Relaxed structures from a DFT study of Hf(OiPr)4 adsorbed on amorphous HfO2 with 6.7 OH per nm²

They can include metastable forms and reference structures, such as a clean host or a free molecule. Learned potentials proposed many of the starting structures, and made any amorphous part.

A slab (C12H56Hf57O130), relaxed in r2SCAN+rVV10 with the first 98 atoms held:
255
Lattice="15.2472 0 0 -0.319 15.6743 0 0 0 37" pbc="T T F"
H 7.604 2.005 5
H -0.179 9.842 5
O 8.225 2.324 5.655
O 0.442 10.161 5.655
H 1.45 0.731 6.021
H 4.524 0.803 6.006
H 8.914 8.568 6.021
H 11.988 8.641 6.006
O 8.821 7.727 6.479
O 1.038 15.564 6.479
O 3.826 1.022 6.627
O 11.291 8.86 6.627
H 10.919 1.131 6.691
H 3.136 8.968 6.691
O 7.547 5.319 6.869
O -0.236 13.156 6.869
O 5.129 7.232 7.066
O 12.593 15.069 7.066
Hf 7.816 3.453 7.209
H 10.625 4.383 7.22
Hf 0.033 11.29 7.209
H 2.842 12.22 7.22
O 5.897 3.012 7.3
O 10.089 3.586 7.311
O 13.361 10.85 7.3
O 2.306 11.423 7.311
O 10.721 0.922 7.61
Hf 7.031 7.106 7.559
O 2.938 8.759 7.61
Hf 14.495 14.944 7.559
O 2.511 3.734 7.75
O 9.975 11.571 7.75
O 11.856 6.194 7.916
Hf 10.344 7.409 7.914
O 4.073 14.031 7.916
Hf 2.561 15.247 7.914
Hf 4.123 2.649 7.981
H 1.353 7.215 7.958
Hf 11.587 10.486 7.981
H 8.817 15.052 7.958
O 14.827 1.235 8.287
O 7.044 9.072 8.287
O 0.89 6.638 8.578
O 8.354 14.475 8.578
O 14.596 4.25 8.751
Hf 4.214 7.455 8.782
O 6.813 12.088 8.751
Hf 11.678 15.292 8.782
O 8.764 6.704 8.932
O 0.981 14.541 8.932
Hf 10.463 2.474 9.042
Hf 2.68 10.312 9.042
O 3.262 1.059 9.13
O 8.433 2.797 9.117
Hf 1.417 4.688 9.109
O 10.726 8.896 9.13
O 0.65 10.634 9.117
Hf 8.881 12.526 9.109
Hf 13.088 5.505 9.356
O 3.423 5.713 9.389
O 6.07 6.754 9.431
Hf 5.305 13.342 9.356
O 10.887 13.55 9.389
O 13.534 14.591 9.431
O 11.571 4.074 9.567
O 3.788 11.911 9.567
O 12.37 1.489 9.836
Hf 14.381 2.308 9.78
O 4.587 9.326 9.836
Hf 6.598 10.145 9.78
O 4.514 3.097 9.872
O 11.978 10.934 9.872
O 10.217 0.44 9.973
O 13.995 7.212 9.951
O 2.434 8.277 9.973
O 6.212 15.049 9.951
O 1.076 2.909 10.215
O 8.54 10.746 10.215
O 6.831 4.718 10.661
Hf 7.788 6.702 10.7
Hf 0.68 7.495 10.69
O 14.295 12.555 10.661
Hf 0.005 14.54 10.7
Hf 8.144 15.332 10.69
Hf 4.758 4.939 10.828
Hf 12.222 12.776 10.828
Hf 2.804 2.056 10.92
Hf 10.268 9.893 10.92
O 0.854 5.526 10.956
O 8.318 13.363 10.956
O 11.955 6.266 11.061
O 4.172 14.104 11.061
O 10.081 2.694 11.168
Hf 8.046 3.218 11.179
O 13.575 4.257 11.203
O 2.298 10.531 11.168
Hf 0.263 11.055 11.179
O 5.792 12.095 11.203
O 1.731 0.349 11.334
O 14.593 0.898 11.268
O 7.281 1.348 11.326
O 9.199 8.185 11.334
O 6.81 8.726 11.265
O 14.742 9.188 11.326
O 3.047 4.082 11.593
Hf 11.333 4.379 11.648
O 9.187 5.19 11.566
O 10.503 11.921 11.581
Hf 3.523 12.232 11.634
O 1.409 13.027 11.55
Hf 3.593 8.731 11.743
Hf 11.351 0.873 11.768
O 4.587 6.865 11.79
Hf 13.143 7.801 11.767
O 12.057 14.713 11.785
Hf 5.357 15.651 11.758
O 4.191 1.225 12.152
O 11.685 9.086 12.158
O 9.623 0.031 12.488
O 12.128 2.604 12.504
O 1.853 7.916 12.468
O 4.348 10.466 12.496
Hf 14.954 4.739 12.604
O 14.566 6.749 12.593
Hf 7.172 12.562 12.606
O 6.738 14.554 12.593
O 7.343 6.661 12.729
O 14.812 14.5 12.724
O 5.15 4.567 12.912
O 12.621 12.388 12.897
Hf 0.563 0.942 12.984
Hf 8.038 8.767 12.989
O 2.175 2.284 13.224
O 9.648 10.111 13.224
O 0.104 11.416 13.248
O 14.928 2.78 13.292
O 7.904 3.539 13.265
O 7.145 10.601 13.258
O 2.921 12.657 13.53
Hf 3.079 4.219 13.577
O 10.677 4.743 13.55
Hf 10.54 12.054 13.562
Hf 5.473 6.686 13.748
Hf 12.937 14.538 13.736
O 1.388 5.278 13.807
Hf 8.743 5.513 13.759
O 4.038 8.376 13.833
O 8.847 13.109 13.809
Hf 0.955 13.348 13.754
O 11.807 0.535 13.881
O 5.929 1.371 13.947
H 15.01 7.17 13.912
H 7.176 14.94 13.886
O 13.368 4.544 13.973
O 13.413 9.249 14.014
Hf 3.642 1.02 14.148
O 9.45 7.583 14.06
Hf 5.35 10.148 14.145
O 5.639 12.33 14.116
O 1.647 15.429 14.069
Hf 13.134 2.325 14.162
Hf 11.139 8.869 14.158
O 12.252 7.101 14.284
O 4.437 14.924 14.319
O 14.25 0.589 14.383
Hf 6.186 3.412 14.371
Hf 2.198 7.293 14.375
O 6.47 8.415 14.399
Hf 13.646 11.277 14.369
O 11.212 13.777 14.549
Hf 9.631 15.112 14.459
O 3.738 5.944 14.622
O 4.109 3.022 14.806
O 0.132 7.421 14.834
O 11.565 10.878 14.819
O 7.52 15.171 14.827
O 6.821 5.354 14.852
O 14.272 13.22 14.858
H 9.469 2.124 15.021
Hf 11.897 5.288 15.073
Hf 4.095 13.098 15.105
O 9.678 1.303 15.479
Hf 6.23 0.321 15.716
O 9.799 5.349 15.703
O 4.202 10.937 15.712
O 1.981 13.145 15.706
O 12.244 3.232 15.809
Hf 13.741 8.18 15.796
O 2.326 8.521 15.953
H 3.479 10.344 15.996
O 6.632 2.418 16.145
O 4.194 0.885 16.237
O 11.672 8.707 16.244
O 14.122 10.309 16.172
H 10.193 12.813 16.349
H 11.871 2.662 16.548
H 9.436 5.827 16.453
H 1.553 8.588 16.533
H 1.589 13.595 16.459
H 4.154 1.788 16.575
O 13.034 6.255 16.592
H 11.609 9.593 16.619
H 7.751 12.954 16.57
O 5.197 14.095 16.621
O 9.682 14.774 16.623
H 7.391 2.612 16.776
H 14.121 1.266 16.993
H 14.606 10.486 16.982
C 9.765 13.434 17.142
H 12.913 15.418 17.109
H 5.795 13.751 17.289
H 13.356 5.924 17.431
O 7.464 0.233 17.457
O 14.873 8.278 17.479
C 8.378 12.903 17.464
Hf 9.58 0.971 17.603
C 13.662 0.562 17.691
O 11.491 1.602 17.713
O 8.67 2.771 17.683
H 8.146 4.729 17.811
H 8.442 11.861 17.787
H -0.092 7.514 17.985
H 11.717 13.7 18.015
H 7.044 0.586 18.249
H 14.455 0.155 18.323
C 10.72 13.375 18.319
H 7.919 13.492 18.262
H 10.557 4.44 18.437
C 12.595 1.248 18.53
H 13.475 3.209 18.471
C 8.466 3.917 18.482
H 10.793 12.349 18.69
H 6.428 3.376 18.949
H 10.373 14.015 19.131
C 13.143 2.486 19.223
C 9.758 4.314 19.172
H 12.239 0.543 19.295
O 9.498 0.485 19.482
C 7.343 3.659 19.476
H 9.638 5.246 19.729
H 12.379 2.956 19.841
H 13.997 2.232 19.855
H 10.062 3.527 19.867
H 7.131 4.548 20.072
H 7.626 2.847 20.151
H 7.102 14.844 20.444
H 8.535 13.841 20.707
C 9.228 0.29 20.842
C 8.016 14.746 21.032
H 8.687 1.175 21.213
H 10.769 14.966 21.299
H 11.146 1.053 21.474
C 10.526 0.169 21.628
H 7.739 14.627 22.081
H 10.324 0.068 22.696

A slab (H28Hf56O126), relaxed in r2SCAN+rVV10 with the first 98 atoms held:
210
Lattice="15.2472 0 0 -0.319 15.6743 0 0 0 30" pbc="T T F"
H 7.604 2.005 5
H -0.179 9.842 5
O 8.225 2.324 5.655
O 0.442 10.161 5.655
H 1.45 0.731 6.021
H 4.524 0.803 6.006
H 8.914 8.568 6.021
H 11.988 8.641 6.006
O 8.821 7.727 6.479
O 1.038 15.564 6.479
O 3.826 1.022 6.627
O 11.291 8.86 6.627
H 10.919 1.131 6.691
H 3.136 8.968 6.691
O 7.547 5.319 6.869
O -0.236 13.156 6.869
O 5.129 7.232 7.066
O 12.593 15.069 7.066
Hf 7.816 3.453 7.209
H 10.625 4.383 7.22
Hf 0.033 11.29 7.209
H 2.842 12.22 7.22
O 5.897 3.012 7.3
O 10.089 3.586 7.311
O 13.361 10.85 7.3
O 2.306 11.423 7.311
O 10.721 0.922 7.61
Hf 7.031 7.106 7.559
O 2.938 8.759 7.61
Hf 14.495 14.944 7.559
O 2.511 3.734 7.75
O 9.975 11.571 7.75
O 11.856 6.194 7.916
Hf 10.344 7.409 7.914
O 4.073 14.031 7.916
Hf 2.561 15.247 7.914
Hf 4.123 2.649 7.981
H 1.353 7.215 7.958
Hf 11.587 10.486 7.981
H 8.817 15.052 7.958
O 14.827 1.235 8.287
O 7.044 9.072 8.287
O 0.89 6.638 8.578
O 8.354 14.475 8.578
O 14.596 4.25 8.751
Hf 4.214 7.455 8.782
O 6.813 12.088 8.751
Hf 11.678 15.292 8.782
O 8.764 6.704 8.932
O 0.981 14.541 8.932
Hf 10.463 2.474 9.042
Hf 2.68 10.312 9.042
O 3.262 1.059 9.13
O 8.433 2.797 9.117
Hf 1.417 4.688 9.109
O 10.726 8.896 9.13
O 0.65 10.634 9.117
Hf 8.881 12.526 9.109
Hf 13.088 5.505 9.356
O 3.423 5.713 9.389
O 6.07 6.754 9.431
Hf 5.305 13.342 9.356
O 10.887 13.55 9.389
O 13.534 14.591 9.431
O 11.571 4.074 9.567
O 3.788 11.911 9.567
O 12.37 1.489 9.836
Hf 14.381 2.308 9.78
O 4.587 9.326 9.836
Hf 6.598 10.145 9.78
O 4.514 3.097 9.872
O 11.978 10.934 9.872
O 10.217 0.44 9.973
O 13.995 7.212 9.951
O 2.434 8.277 9.973
O 6.212 15.049 9.951
O 1.076 2.909 10.215
O 8.54 10.746 10.215
O 6.831 4.718 10.661
Hf 7.788 6.702 10.7
Hf 0.68 7.495 10.69
O 14.295 12.555 10.661
Hf 0.005 14.54 10.7
Hf 8.144 15.332 10.69
Hf 4.758 4.939 10.828
Hf 12.222 12.776 10.828
Hf 2.804 2.056 10.92
Hf 10.268 9.893 10.92
O 0.854 5.526 10.956
O 8.318 13.363 10.956
O 11.955 6.266 11.061
O 4.172 14.104 11.061
O 10.081 2.694 11.168
Hf 8.046 3.218 11.179
O 13.575 4.257 11.203
O 2.298 10.531 11.168
Hf 0.263 11.055 11.179
O 5.792 12.095 11.203
O 1.741 0.348 11.337
O 14.598 0.887 11.262
O 7.278 1.347 11.333
O 9.2 8.186 11.336
O 6.812 8.726 11.264
O 14.742 9.184 11.329
O 1.407 13.026 11.548
O 3.047 4.081 11.594
Hf 11.309 4.39 11.634
O 9.191 5.191 11.551
O 10.511 11.916 11.596
Hf 3.528 12.226 11.635
Hf 11.375 0.888 11.744
Hf 3.59 8.726 11.744
O 4.587 6.865 11.79
Hf 13.144 7.803 11.766
O 12.053 14.701 11.79
Hf 5.358 15.631 11.775
O 4.231 1.259 12.16
O 11.679 9.078 12.158
O 9.634 0.073 12.467
O 12.136 2.622 12.488
O 1.845 7.912 12.467
O 4.355 10.458 12.484
Hf 14.954 4.73 12.609
O 14.542 6.729 12.607
Hf 7.171 12.571 12.611
O 6.772 14.575 12.613
O 7.343 6.66 12.728
O 14.81 14.497 12.727
O 5.149 4.568 12.915
O 12.617 12.398 12.915
Hf 0.576 0.93 12.991
Hf 8.039 8.768 12.991
O 2.187 2.273 13.229
O 7.883 3.572 13.241
O 9.652 10.109 13.236
O 0.1 11.405 13.243
O 14.932 2.765 13.259
O 7.152 10.605 13.259
O 10.691 4.791 13.533
O 2.907 12.625 13.528
Hf 3.077 4.213 13.58
Hf 10.545 12.047 13.581
O 11.815 0.539 13.834
O 1.385 5.271 13.803
Hf 8.738 5.512 13.758
Hf 5.47 6.69 13.751
O 4.031 8.378 13.834
O 8.855 13.113 13.804
Hf 0.958 13.345 13.758
Hf 12.94 14.521 13.751
H 15.001 7.15 13.923
H 7.227 15.016 13.935
O 5.95 1.399 14.04
O 13.406 9.226 14.01
Hf 13.133 2.311 14.141
O 13.412 4.493 14.09
O 9.445 7.58 14.066
Hf 5.35 10.153 14.139
O 5.628 12.334 14.078
O 1.66 15.421 14.067
Hf 3.675 1.02 14.158
Hf 11.139 8.86 14.162
O 12.243 7.079 14.303
O 4.45 14.919 14.253
O 14.251 0.579 14.394
Hf 6.182 3.428 14.36
Hf 2.194 7.289 14.377
O 6.467 8.419 14.393
Hf 13.653 11.258 14.374
Hf 9.666 15.118 14.374
O 3.735 5.944 14.619
O 11.205 13.775 14.617
O 4.107 3.03 14.821
O 0.126 7.402 14.842
O 11.576 10.863 14.82
O 6.815 5.37 14.861
O 14.28 13.205 14.857
O 7.604 15.267 14.854
Hf 11.878 5.271 15.084
Hf 4.1 13.12 15.078
O 11.997 3.106 15.713
O 9.772 5.322 15.713
O 4.213 10.953 15.701
O 1.994 13.159 15.704
Hf 6.278 0.328 15.823
Hf 13.731 8.154 15.802
O 10.141 0.65 15.972
H 11.277 2.515 16.003
O 2.317 8.51 15.956
H 3.487 10.37 15.996
O 4.208 0.855 16.241
O 6.691 2.477 16.173
O 11.668 8.695 16.247
O 14.136 10.28 16.164
H 9.402 5.831 16.44
H 1.546 8.574 16.539
H 1.615 13.629 16.451
H 9.393 0.629 16.582
H 4.13 1.739 16.618
O 13.009 6.228 16.611
H 11.6 9.575 16.635
O 5.237 14.071 16.572
H 7.118 2.825 16.956
H 14.608 10.461 16.981
H 5.656 13.868 17.412
H 13.301 5.945 17.479
O 14.851 8.243 17.488
O 7.248 0.218 17.573
H -0.105 7.484 17.994
H 7.535 0.839 18.239

The free adsorbate (C12H28HfO4), relaxed in r2SCAN+rVV10:
45
C12H28HfO4
Hf -0.218 -0.227 -0.25
C 1.259 -3.052 -2.618
C -0.209 -2.731 -2.39
C -0.936 -3.858 -1.674
O -0.322 -1.546 -1.645
H 1.373 -3.945 -3.237
H 1.753 -3.228 -1.66
H 1.759 -2.22 -3.114
H -0.69 -2.56 -3.363
H -0.467 -4.046 -0.705
H -0.902 -4.779 -2.26
H -1.979 -3.592 -1.505
C -0.422 -0.686 3.586
C -1.531 -1.11 2.637
C -2.843 -0.403 2.934
O -1.147 -0.848 1.311
H 0.511 -1.19 3.332
H -0.678 -0.926 4.62
H -0.262 0.393 3.511
H -1.684 -2.195 2.731
H -3.611 -0.713 2.225
H -2.71 0.678 2.848
H -3.188 -0.631 3.944
C -2.603 2.835 0.179
C -1.68 2.632 -1.011
C -0.678 3.765 -1.157
O -0.995 1.413 -0.879
H -2.015 2.903 1.098
H -3.293 1.996 0.275
H -3.184 3.753 0.072
H -2.287 2.577 -1.926
H -0.063 3.836 -0.256
H -0.022 3.587 -2.009
H -1.188 4.719 -1.305
C 2.957 2.052 0.19
C 2.945 0.533 0.226
C 3.701 -0.074 -0.945
O 1.618 0.07 0.22
H 2.4 2.457 1.037
H 2.487 2.406 -0.731
H 3.978 2.437 0.23
H 3.41 0.195 1.163
H 3.658 -1.163 -0.904
H 4.748 0.234 -0.937
H 3.25 0.252 -1.886
